Relaxed structures from a DFT study of these cases:
- an O vacancy with added H near the interface of amorphous Al2O3 on amorphous InGaZnO4
- an O vacancy near the interface of amorphous Al2O3 on amorphous InGaZnO4

They can include metastable forms and reference structures, such as a clean host or a free molecule. Learned potentials proposed many of the starting structures, and made any amorphous part.

A periodic cell (Al52Ga20HIn20O157Zn20, charge +1), relaxed in r2SCAN:
270
Lattice="11 0 0 0 11 0 0 0 25.6374" pbc="T T T"
O 7.575 9.486 0.226
O 0.277 9.92 0.249
Ga 8.306 3.747 0.304
In 2.581 3.953 0.499
Zn 6.933 0.252 0.671
Zn 3.546 0.54 0.674
O 5.711 7.197 0.671
Ga 5.7 5.309 1.072
O 8.978 5.324 1.084
In 3.583 7.519 1.084
O 1.393 7.721 1.137
In 9.409 9.086 1.054
O 5.849 3.233 1.173
In 10.953 6.145 1.154
O 3.847 5.389 1.334
O 3.083 2.197 1.648
O 9.088 2.663 1.612
Zn 10.992 2.898 1.636
O 3.338 9.827 1.619
O 0.415 0.974 1.746
Zn 1.461 9.639 1.846
O 0.931 4.481 2.179
O 5.829 0.284 2.36
O 9.63 7.537 2.542
O 8.799 10.59 2.482
Ga 5.793 2.117 2.565
O 6.402 5.566 2.87
Zn 8.449 5.8 2.932
Ga 10.371 0.308 3.086
O 4.294 7.711 3.102
Ga 2.835 2.018 3.442
Zn 8.849 2.882 3.506
O 0.392 9.725 3.505
In 4.272 9.892 3.507
O 1.044 6.725 3.72
O 7.152 2.106 3.823
O 4.588 2.692 3.881
Zn 4.977 4.702 3.952
Ga 1.338 4.882 3.966
Ga 10.714 7.977 3.98
In 7.38 10.92 4.127
O 2.905 0.37 4.219
O 9.344 4.558 4.264
Zn 2.865 7.129 4.269
In 6.034 7.327 4.296
O 1.628 3.017 4.359
O 10.101 1.459 4.497
O 6.023 9.392 4.485
O 3.204 5.199 4.574
Zn 1.58 10.16 5.04
O 7.915 6.915 5.053
O 2.947 8.824 5.163
Ga 5.723 2.433 5.471
O 6.156 4.247 5.533
O 8.735 10.065 5.531
Zn 0.102 2.969 5.636
O 10.645 8.136 5.785
O 6.575 0.898 5.919
O 0.842 4.918 5.9
In 8.268 4.999 5.966
O 5.063 6.831 6.14
In 2.782 4.062 6.379
In 9.782 0.543 6.498
O 4.131 2.339 6.56
In 8.654 8.242 6.632
Zn 0.272 6.541 6.728
O 0.849 10.732 6.761
Zn 2.712 0.93 7.012
O 9.711 2.631 7.018
In 3.869 8.275 6.953
O 1.482 2.533 7.147
Zn 5.644 5.375 7.346
O 4.181 10.391 7.299
O 9.398 6.304 7.413
In 6.361 10.822 7.636
O 1.721 7.66 7.671
O 7.417 4.421 7.799
O 7.032 8.838 7.892
Ga 0.812 9.284 7.939
O 8.416 0.415 8.14
O 3.992 4.499 8.065
In 8.081 2.553 8.506
Ga 4.381 2.662 8.496
O 6.057 1.833 8.604
O 10.114 9.024 8.645
In 0.223 3.034 8.759
Zn 8.529 5.491 9.033
O 3.257 1.163 9.056
O 4.157 8.338 9.068
Ga 3.852 10.261 9.17
O 5.9 6.094 9.257
O 1.957 9.744 9.421
O 10.902 1.086 9.461
O 9.453 3.807 9.646
Zn 2.26 7.592 9.62
In 6.241 8.118 9.695
O 1.687 3.831 10.002
O 5.561 10.414 10.001
In 9.304 10.94 9.997
Zn 1.584 0.534 10.076
Ga 9.934 7.895 10.148
Ga 4.655 5.176 10.22
O 8.3 7.016 10.244
O 4.534 3.314 10.338
Zn 6.082 1.406 10.546
O 8.043 1.547 10.566
O 0.502 7.058 10.617
O 3.199 6.33 10.755
Ga 2.888 2.911 11.175
O 9.565 9.364 11.286
In 1.192 5.224 11.57
O 2.163 1.319 11.694
In 9.191 2.812 11.758
O 5.725 8.354 11.924
O 5.435 5.679 12.005
Zn 7.52 6.222 11.977
Ga 4.285 7.132 12.086
Zn 4.917 10.37 12.082
O 5.253 1.282 12.229
O 10.933 3.674 12.29
H 0.549 7.848 12.349
O 8.112 4.497 12.407
O 2.849 4.15 12.503
O 10.136 0.981 12.735
Ga 0.948 1.159 13.067
Ga 9.546 8.985 13.091
O 8.146 7.745 13.2
O 0.268 8.174 13.229
Ga 3.072 9.642 13.337
O 3.23 7.638 13.44
Zn 4.361 4.595 13.484
O 0.72 5.593 13.625
Ga 6.015 1.921 13.721
Ga 6.554 8.465 13.749
O 7.863 2.15 13.759
O 1.574 10.636 13.929
O 6.358 10.235 14.048
O 5.921 3.73 14.089
Al 0.103 3.992 14.084
Al 7.765 4.039 14.076
O 0.983 2.455 14.323
Al 0.664 7.003 14.586
O 9.528 9.915 14.633
In 9.35 1.04 14.805
O 9.454 3.85 14.844
O 7.447 5.582 15.024
O 4.117 5.723 15.234
O 5.705 7.62 15.224
O 3.315 9.345 15.227
Al 3.663 7.561 15.325
O 5.356 1.412 15.41
O 10.228 7.235 15.556
O 1.995 6.844 15.684
Al 1.978 10.407 15.699
Al 6.238 10.898 15.684
O 3.103 3.415 15.789
Al 5.809 5.713 15.821
O 0.704 4.277 16.007
Al 2.456 5.077 16.033
Al 8.667 6.476 16.001
Al 1.43 2.525 16.068
Al 9.853 8.954 16.111
O 7.872 0.302 16.246
O 2.251 0.997 16.309
Al 4.619 2.755 16.402
O 8.213 8.212 16.367
O 0.506 9.625 16.381
O 10.536 1.89 16.463
Al 9.795 3.577 16.664
O 5.72 4.132 16.777
O 5.587 9.736 16.823
Al 6.553 8.212 16.965
O 8.057 2.83 17.223
O 8.927 5.162 17.182
O 3.959 7.659 17.29
O 6.627 6.393 17.375
Al 7.266 4.355 17.616
O 2.736 10.17 17.72
Al 7.901 1.173 17.783
O 2.511 5.237 17.808
Al 4.204 9.314 17.829
O 4.295 1.952 17.928
O 1.546 2.603 18.042
Al 2.641 1.069 18.149
Al 0.999 9.589 18.108
Al 2.741 6.883 18.344
O 10.321 3.528 18.479
O 10.181 9.105 18.536
O 6.487 0.551 18.648
Al 10.89 1.807 18.642
Al 1.172 4.322 18.638
O 1.378 7.951 18.578
O 6.778 8.5 18.737
O 0.87 0.224 18.824
O 9.326 0.837 18.763
O 0.126 5.755 18.888
Al 9.464 5.052 19.216
Al 7.215 6.784 19.166
O 7.473 4.753 19.33
O 8.953 6.837 19.342
Al 10.697 7.443 19.282
Al 5.12 1.528 19.472
O 4.562 9.351 19.623
Al 9.476 10.316 19.651
Al 6.387 9.979 19.794
O 3.336 0.906 19.891
O 3.471 6.74 19.947
O 1.897 4.254 20.336
O 0.456 1.936 20.441
O 5.957 6.396 20.364
O 5.992 2.814 20.457
O 7.995 10.197 20.518
Al 0.979 0.217 20.716
Al 4.852 7.775 20.744
Al 6.156 4.631 20.795
O 2.07 9.77 20.843
O 5.566 0.362 20.879
O 9.781 4.709 20.944
Al 3.763 10.484 20.943
O 0.108 7.488 21.009
Al 2.96 5.485 21.069
O 10.453 10.375 21.075
Al 1.311 3.014 21.474
O 6.203 8.792 21.466
O 4.385 4.584 21.648
Al 6.6 1.666 21.819
Al 0.061 5.791 21.82
Al 1.668 8.185 21.774
O 3.617 8.249 22.009
Al 7.595 9.626 22.142
O 8.268 2.346 22.249
O 1.831 6.292 22.159
O 7.194 4.861 22.305
Al 8.876 4.196 22.39
O 1 0.485 22.53
O 2.699 2.464 22.501
O 0.454 3.99 22.638
O 3.869 10.938 22.76
Al 4.147 3.377 22.923
Al 10.612 10.25 22.867
O 6.991 0.113 23.015
O 9.066 9.085 22.992
O 5.614 2.404 23.132
O 9.79 5.945 23.094
Al 2.471 0.86 23.306
O 0.774 8.872 23.278
O 5.032 6.449 23.624
Al 4.149 7.918 23.638
Al 6.586 5.766 23.712
Al 5.35 10.837 23.743
Al 9.283 7.469 23.764
Al 8.705 1.721 23.868
O 10.003 0.535 24.189
O 9.322 3.542 24.203
O 7.586 7.172 24.2
Al 0.109 3.94 24.33
O 5.362 9.133 24.257
O 4.063 3.484 24.691
O 2.836 8.062 24.776
O 2.147 0.533 24.966
Al 5.718 2.654 25.022
Al 1.05 8.406 25.015
O 6.7 4.613 25.099
O 5.199 0.817 25.236
O 7.507 1.96 25.183
O 1.006 5.154 25.214
O 10.273 7.671 25.232
Al 6.56 8.227 25.204
O 0.591 2.582 25.349
Al 0.443 0.75 25.504

A periodic cell (Al52Ga20HIn20O157Zn20, charge +3), relaxed in HSE06:
270
Lattice="11 0 0 0 11 0 0 0 25.6374" pbc="T T T"
O 7.61 9.457 0.248
O 0.277 9.895 0.249
Ga 8.329 3.715 0.29
In 2.626 3.94 0.503
Zn 6.926 0.218 0.609
Zn 3.569 0.512 0.642
O 5.704 7.188 0.632
Ga 5.73 5.31 1.059
O 9.028 5.274 1.063
In 10.987 6.103 1.089
In 3.599 7.499 1.083
O 1.413 7.696 1.125
In 9.439 9.052 1.053
O 5.895 3.215 1.169
O 3.88 5.373 1.351
O 3.103 2.169 1.616
O 9.118 2.623 1.59
Zn 0.02 2.867 1.6
O 3.4 9.785 1.589
O 0.452 0.941 1.747
Zn 1.52 9.649 1.797
O 0.969 4.448 2.154
O 5.88 0.242 2.323
Ga 5.852 2.064 2.527
O 9.708 7.48 2.494
O 8.9 10.491 2.571
O 6.436 5.566 2.856
Zn 8.495 5.756 2.896
Ga 10.462 0.264 3.114
O 4.365 7.702 3.106
Ga 2.884 1.942 3.403
In 4.38 9.876 3.444
Zn 8.881 2.796 3.477
O 0.502 9.688 3.49
O 1.178 6.682 3.699
O 7.185 2.037 3.805
O 4.633 2.63 3.829
Zn 5.011 4.641 3.877
Ga 1.446 4.836 3.912
Ga 10.85 7.928 3.858
In 7.485 10.886 4.141
O 2.969 0.29 4.164
O 9.366 4.475 4.234
O 1.724 2.97 4.343
Zn 2.96 7.108 4.286
In 6.084 7.313 4.307
O 10.165 1.38 4.545
O 6.112 9.375 4.453
O 3.282 5.164 4.596
O 7.968 6.869 5.003
Zn 1.671 10.07 5.037
O 3.075 8.79 5.225
Ga 5.723 2.349 5.417
O 6.147 4.166 5.495
Zn 0.084 2.922 5.555
O 10.75 8.084 5.661
O 8.755 10.096 5.69
O 0.883 4.841 5.815
O 6.649 0.875 5.906
In 8.281 4.955 5.882
O 5.201 6.81 6.234
In 2.791 3.921 6.3
O 4.122 2.199 6.489
Zn 0.312 6.477 6.543
In 8.834 8.169 6.529
In 9.921 0.449 6.662
O 0.993 10.61 6.822
Zn 2.577 0.928 7.035
In 3.943 8.195 6.982
O 1.426 2.508 7.111
O 9.74 2.516 7.061
Zn 5.649 5.139 7.232
O 9.481 6.227 7.321
In 6.608 10.731 7.545
O 1.931 7.548 7.646
O 4.586 10.043 7.624
O 7.531 4.326 7.686
O 7.267 8.768 7.792
O 3.982 4.328 8.04
Ga 1.052 9.185 8.1
O 8.534 0.352 8.37
Ga 4.411 2.525 8.43
In 8.054 2.471 8.481
O 6.087 1.714 8.57
O 10.324 8.846 8.568
In 0.152 3.066 8.685
O 3.293 1.108 8.889
Zn 8.677 5.398 8.932
O 5.957 5.767 9.129
Zn 1.791 6.342 9.151
In 6.553 7.682 9.296
O 2.163 9.803 9.438
Ga 4.011 10.205 9.389
O 1.264 4.519 9.545
O 10.961 1.178 9.591
O 9.35 3.716 9.672
O 4.652 8.338 9.729
Zn 1.721 0.643 9.981
Ga 10.024 7.922 10.14
Ga 4.635 5.065 10.163
O 8.378 6.967 10.178
In 9.368 0.172 10.386
O 4.614 3.197 10.392
O 3.171 6.134 10.542
Zn 5.992 1.55 10.628
O 0.507 6.985 10.625
O 5.174 10.82 10.648
O 7.911 1.637 10.735
O 9.652 9.357 11.313
Ga 4.163 7.575 11.375
H 1.673 7.93 11.372
In 1.222 5.091 11.589
O 2.169 1.404 11.682
In 9.126 3.001 11.724
Ga 3.519 2.602 11.847
O 5.408 6.077 11.798
O 2.442 8.33 11.876
Zn 7.463 6.351 11.976
O 10.995 3.537 12.304
O 2.988 4.188 12.518
O 8.167 4.676 12.454
Zn 5.062 10.59 12.55
O 10.028 1.028 12.629
O 4.941 1.64 12.617
O 4.939 8.628 12.695
Ga 0.835 1.337 12.957
O 7.9 7.962 13.078
Ga 9.505 8.952 13.122
Zn 4.47 5.097 13.3
Ga 1.838 9.133 13.385
O 0.223 8.226 13.54
O 0.622 5.581 13.597
O 7.77 2.318 13.837
Ga 6.351 8.551 13.893
O 1.483 10.821 13.91
Ga 5.946 2.279 13.988
Al 0.101 3.983 14.125
O 5.94 4.12 14.146
Al 7.851 4.224 14.118
O 6.255 10.388 14.167
O 1.026 2.488 14.325
O 9.423 9.981 14.611
Al 0.469 6.891 14.704
In 9.245 1.086 14.806
O 9.467 3.869 14.864
O 2.976 9.079 14.904
O 7.535 5.731 15.068
O 4.107 5.82 15.183
O 5.651 7.662 15.388
O 5.362 1.587 15.586
O 1.962 6.789 15.598
Al 3.644 7.553 15.582
Al 5.844 5.664 15.728
Al 1.979 10.441 15.688
Al 6.183 0.027 15.816
O 3.09 3.456 15.841
O 10.128 7.229 15.754
O 0.69 4.294 16.005
Al 2.408 5.073 16.043
Al 1.412 2.525 16.083
Al 9.808 9.018 16.084
O 7.838 0.361 16.292
O 2.294 1.022 16.304
Al 8.542 6.574 16.287
O 0.462 9.688 16.349
O 10.505 1.904 16.403
O 8.154 8.372 16.41
Al 4.549 2.857 16.576
Al 9.775 3.571 16.695
O 5.699 4.212 16.837
O 5.467 9.784 16.836
Al 6.506 8.274 17.002
O 8.031 2.841 17.268
O 8.928 5.126 17.253
O 6.765 6.43 17.363
O 3.894 7.684 17.378
O 2.713 10.13 17.586
Al 7.26 4.365 17.678
Al 7.891 1.195 17.848
O 2.485 5.258 17.813
Al 4.175 9.335 17.949
O 4.241 2.012 18.046
O 1.523 2.602 18.034
Al 0.954 9.594 18.074
Al 2.612 1.071 18.175
Al 2.688 6.87 18.439
O 10.331 3.52 18.496
O 1.354 7.969 18.567
O 10.184 9.127 18.557
O 6.453 0.552 18.662
Al 10.897 1.811 18.696
Al 1.157 4.32 18.663
O 0.904 0.226 18.808
O 9.339 0.847 18.782
O 6.688 8.505 18.764
O 0.128 5.761 18.907
Al 9.462 5.062 19.225
Al 7.203 6.799 19.202
O 8.946 6.859 19.303
Al 10.689 7.457 19.294
O 7.457 4.773 19.375
Al 5.097 1.514 19.542
O 4.528 9.347 19.687
Al 9.477 10.322 19.671
O 3.32 0.828 19.904
Al 6.365 9.982 19.855
O 3.46 6.734 19.999
O 1.909 4.244 20.342
O 0.486 1.923 20.445
O 5.946 6.395 20.386
O 5.994 2.809 20.478
O 7.994 10.187 20.516
Al 0.994 0.198 20.726
Al 6.154 4.627 20.83
Al 4.858 7.762 20.803
O 2.042 9.733 20.846
O 5.57 0.362 20.915
O 9.775 4.718 20.943
O 0.102 7.477 21.015
Al 3.727 10.427 21.003
Al 2.958 5.467 21.111
O 10.452 10.391 21.083
Al 1.326 3.002 21.486
O 6.213 8.802 21.472
O 4.386 4.568 21.666
Al 6.624 1.671 21.834
Al 0.058 5.783 21.823
Al 1.653 8.17 21.794
O 3.619 8.291 22.027
O 8.284 2.348 22.244
O 1.824 6.291 22.171
Al 7.614 9.626 22.154
O 7.2 4.856 22.32
Al 8.886 4.204 22.402
O 1.015 0.478 22.526
O 2.705 2.46 22.519
O 0.451 3.983 22.623
O 3.866 10.937 22.776
Al 4.162 3.358 22.936
Al 10.622 10.244 22.874
O 7.02 0.114 23.015
O 9.081 9.073 22.986
O 5.623 2.384 23.138
O 9.787 5.932 23.091
Al 2.47 0.857 23.32
O 0.779 8.866 23.283
O 5.059 6.483 23.564
Al 6.596 5.774 23.717
Al 4.168 7.942 23.652
Al 5.369 10.853 23.721
Al 9.298 7.46 23.76
Al 8.727 1.715 23.855
O 10.012 0.516 24.178
O 9.343 3.527 24.195
O 7.603 7.173 24.2
Al 0.132 3.897 24.318
O 5.392 9.152 24.253
O 4.093 3.483 24.696
O 2.853 8.05 24.78
O 2.147 0.493 24.966
Al 5.743 2.652 25.02
Al 1.066 8.392 25.012
O 6.712 4.619 25.102
O 5.22 0.815 25.22
O 7.527 1.955 25.165
O 1.051 5.095 25.197
O 10.298 7.647 25.218
Al 6.578 8.227 25.196
O 0.594 2.537 25.326
Al 0.447 0.72 25.499

A periodic cell (Al52Ga20HIn20O157Zn20, charge +2, net moment 1 μB), relaxed in HSE06:
270
Lattice="11 0 0 0 11 0 0 0 25.6374" pbc="T T T"
O 7.557 9.471 0.208
O 0.232 9.903 0.203
Ga 8.287 3.752 0.288
In 2.567 3.955 0.495
O 5.66 7.192 0.6
Zn 6.913 0.237 0.665
Zn 3.514 0.561 0.66
Ga 5.667 5.314 1.043
In 9.386 9.077 1.024
O 8.97 5.323 1.053
In 10.943 6.128 1.128
In 3.552 7.525 1.053
O 1.371 7.718 1.104
O 5.821 3.235 1.156
O 3.817 5.4 1.294
O 3.038 2.208 1.649
O 9.068 2.678 1.595
Zn 10.978 2.881 1.596
O 3.309 9.849 1.609
O 0.37 0.948 1.704
Zn 1.431 9.664 1.791
O 0.913 4.467 2.163
O 5.813 0.305 2.345
O 8.767 10.583 2.449
O 9.635 7.538 2.485
Ga 5.785 2.13 2.551
O 6.367 5.585 2.825
Zn 8.43 5.809 2.895
O 4.279 7.724 3.045
Ga 10.333 0.301 3.056
Ga 2.829 2.029 3.447
Zn 8.847 2.874 3.494
O 0.379 9.736 3.459
In 4.225 9.903 3.487
O 1.041 6.705 3.673
O 7.136 2.116 3.812
O 4.584 2.697 3.868
Zn 4.968 4.705 3.928
Ga 10.735 7.978 3.9
Ga 1.326 4.874 3.952
In 7.339 10.932 4.087
O 2.89 0.392 4.239
O 9.337 4.564 4.225
Zn 2.861 7.113 4.203
In 6.008 7.35 4.226
O 1.621 3.026 4.361
O 5.989 9.406 4.423
O 10.105 1.466 4.463
O 3.197 5.193 4.566
O 7.892 6.914 4.938
Zn 1.536 10.16 5.023
O 2.906 8.823 5.074
Ga 5.734 2.462 5.454
O 6.16 4.275 5.501
O 8.721 10.104 5.452
Zn 0.141 2.978 5.664
O 10.625 8.152 5.692
O 6.577 0.926 5.908
O 0.862 4.951 5.901
In 8.29 5.041 5.906
O 5.043 6.858 6.062
In 9.766 0.55 6.44
In 2.79 4.107 6.385
In 8.641 8.248 6.459
O 4.159 2.424 6.562
Zn 0.278 6.602 6.694
O 0.814 10.759 6.746
In 3.854 8.324 6.842
Zn 2.762 0.97 6.938
O 9.788 2.602 7.043
O 1.538 2.58 7.181
Zn 5.683 5.386 7.24
O 4.143 10.431 7.17
O 9.384 6.368 7.33
O 1.707 7.746 7.626
In 6.408 10.864 7.614
O 7.496 4.427 7.717
O 7.089 8.861 7.72
Ga 0.848 9.372 7.982
O 8.466 0.451 8.124
O 4.028 4.534 8.097
In 8.123 2.578 8.488
Ga 4.394 2.668 8.508
O 6.104 1.964 8.61
O 10.177 9.125 8.738
In 0.245 3.027 8.777
O 4.195 8.365 8.917
O 3.307 1.168 9.015
Zn 8.568 5.533 8.963
Ga 3.905 10.278 9.042
O 5.968 6.104 9.14
O 2.037 9.789 9.43
In 6.291 8.132 9.463
O 10.979 1.153 9.642
O 9.455 3.813 9.645
Zn 2.272 7.595 9.555
O 5.686 10.487 9.664
O 1.617 3.963 10.025
Ga 4.632 5.181 9.978
In 9.39 10.928 9.96
Zn 1.712 0.581 10.125
O 8.367 7.035 10.226
Ga 9.996 7.927 10.186
O 4.476 3.351 10.372
Zn 6.103 1.327 10.486
O 0.52 6.969 10.461
O 8.085 1.491 10.578
O 3.318 6.395 10.651
Ga 2.809 3.111 11.201
O 9.719 9.392 11.351
O 5.75 8.502 11.519
In 1.019 5.3 11.624
O 2.213 1.468 11.736
In 9.199 2.812 11.722
Ga 4.532 7.174 11.789
O 5.58 5.698 11.899
Zn 7.597 6.229 11.943
O 5.422 1.047 12.267
O 10.972 3.589 12.326
Zn 5.715 10.202 12.315
O 2.782 4.38 12.525
O 8.188 4.49 12.454
O 10.106 1.044 12.828
Ga 0.913 1.371 13.031
Ga 9.766 8.97 13.134
O 8.285 7.752 13.204
Ga 2.073 9.264 13.292
Zn 4.43 4.744 13.351
O 3.818 7.657 13.418
O 0.471 8.277 13.534
O 0.372 5.653 13.649
H 4.293 8.482 13.593
Ga 5.984 1.959 13.73
O 7.811 2.136 13.85
O 5.895 3.764 14.047
O 1.46 10.855 13.977
Al 0.034 3.997 14.131
Al 7.78 4.02 14.094
O 6.359 10.018 14.196
O 1.023 2.556 14.372
Ga 7.162 8.392 14.459
Al 0.512 6.963 14.74
O 9.402 9.85 14.7
In 9.327 1.012 14.833
O 9.424 3.788 14.915
O 3.023 9.175 15.05
O 7.459 5.575 15.058
O 4.128 5.688 15.286
O 5.319 1.386 15.396
Al 3.658 7.494 15.431
O 5.704 7.552 15.388
O 1.998 6.738 15.592
Al 1.961 10.455 15.682
O 3.098 3.392 15.848
Al 5.814 5.635 15.842
O 10.146 7.227 15.827
Al 6.186 10.892 15.761
Al 1.423 2.523 16.106
O 0.687 4.278 16.09
Al 2.465 5.029 16.061
Al 8.579 6.416 16.193
O 8.02 8.24 16.241
O 7.83 0.256 16.285
O 2.284 1.01 16.331
Al 9.825 8.989 16.259
Al 4.596 2.715 16.431
O 0.485 9.675 16.36
O 10.536 1.843 16.477
Al 9.782 3.506 16.71
O 5.734 4.073 16.794
O 5.489 9.709 16.852
Al 6.387 8.13 17.061
O 8.043 2.755 17.288
O 8.901 5.057 17.258
O 3.924 7.654 17.334
O 6.705 6.326 17.407
Al 7.247 4.258 17.691
O 2.712 10.147 17.665
Al 7.879 1.109 17.829
O 2.508 5.229 17.831
Al 4.154 9.309 17.916
O 4.303 1.912 17.952
O 1.54 2.569 18.068
Al 0.992 9.583 18.062
Al 2.641 1.056 18.163
Al 2.701 6.858 18.396
O 10.087 9.072 18.383
O 10.318 3.474 18.512
O 1.333 7.943 18.54
Al 1.153 4.291 18.625
O 6.46 0.481 18.667
Al 10.885 1.763 18.664
O 0.853 0.178 18.823
O 9.321 0.786 18.77
O 6.726 8.432 18.77
O 0.107 5.72 18.856
Al 9.458 5.007 19.217
Al 7.199 6.715 19.22
Al 10.678 7.396 19.24
O 8.939 6.808 19.288
O 7.445 4.718 19.382
Al 5.103 1.47 19.502
Al 9.458 10.258 19.628
O 4.535 9.312 19.659
Al 6.359 9.931 19.839
O 3.332 0.838 19.885
O 3.437 6.725 19.98
O 1.861 4.237 20.333
O 0.449 1.886 20.445
O 5.917 6.349 20.383
O 5.966 2.771 20.461
O 7.988 10.134 20.506
Al 0.959 0.167 20.713
Al 6.114 4.583 20.831
Al 4.837 7.734 20.792
O 2.044 9.728 20.822
O 5.554 0.32 20.9
O 9.757 4.698 20.939
O 0.093 7.455 20.959
O 10.446 10.297 21.036
Al 3.731 10.425 20.979
Al 2.927 5.452 21.087
Al 1.279 2.992 21.468
O 6.197 8.762 21.461
O 4.345 4.534 21.648
Al 6.586 1.642 21.83
Al 0.038 5.772 21.81
Al 1.636 8.159 21.764
O 3.595 8.278 22.006
Al 7.577 9.608 22.15
O 8.242 2.337 22.24
O 1.801 6.284 22.154
O 7.164 4.839 22.312
Al 8.85 4.194 22.392
O 0.97 0.429 22.514
O 2.655 2.433 22.495
O 0.43 3.983 22.621
O 3.837 10.93 22.763
Al 4.11 3.329 22.924
Al 10.582 10.214 22.852
O 6.978 0.099 23.005
O 9.047 9.066 22.98
O 5.578 2.362 23.127
O 9.759 5.936 23.068
Al 2.427 0.834 23.3
O 0.738 8.832 23.253
O 5.015 6.471 23.53
Al 4.132 7.935 23.632
Al 6.553 5.768 23.702
Al 5.33 10.855 23.734
Al 9.262 7.452 23.756
Al 8.686 1.723 23.858
O 9.97 0.521 24.151
O 9.3 3.541 24.182
O 7.561 7.17 24.174
O 5.35 9.145 24.23
Al 0.088 3.92 24.314
O 4.038 3.465 24.681
O 2.813 8.064 24.756
O 2.11 0.518 24.955
Al 5.697 2.643 25.019
Al 1.02 8.389 24.994
O 6.668 4.621 25.088
O 5.18 0.813 25.232
O 7.487 1.965 25.166
O 0.991 5.12 25.203
O 10.253 7.65 25.21
Al 6.539 8.23 25.174
O 0.549 2.555 25.311
Al 0.401 0.733 25.473
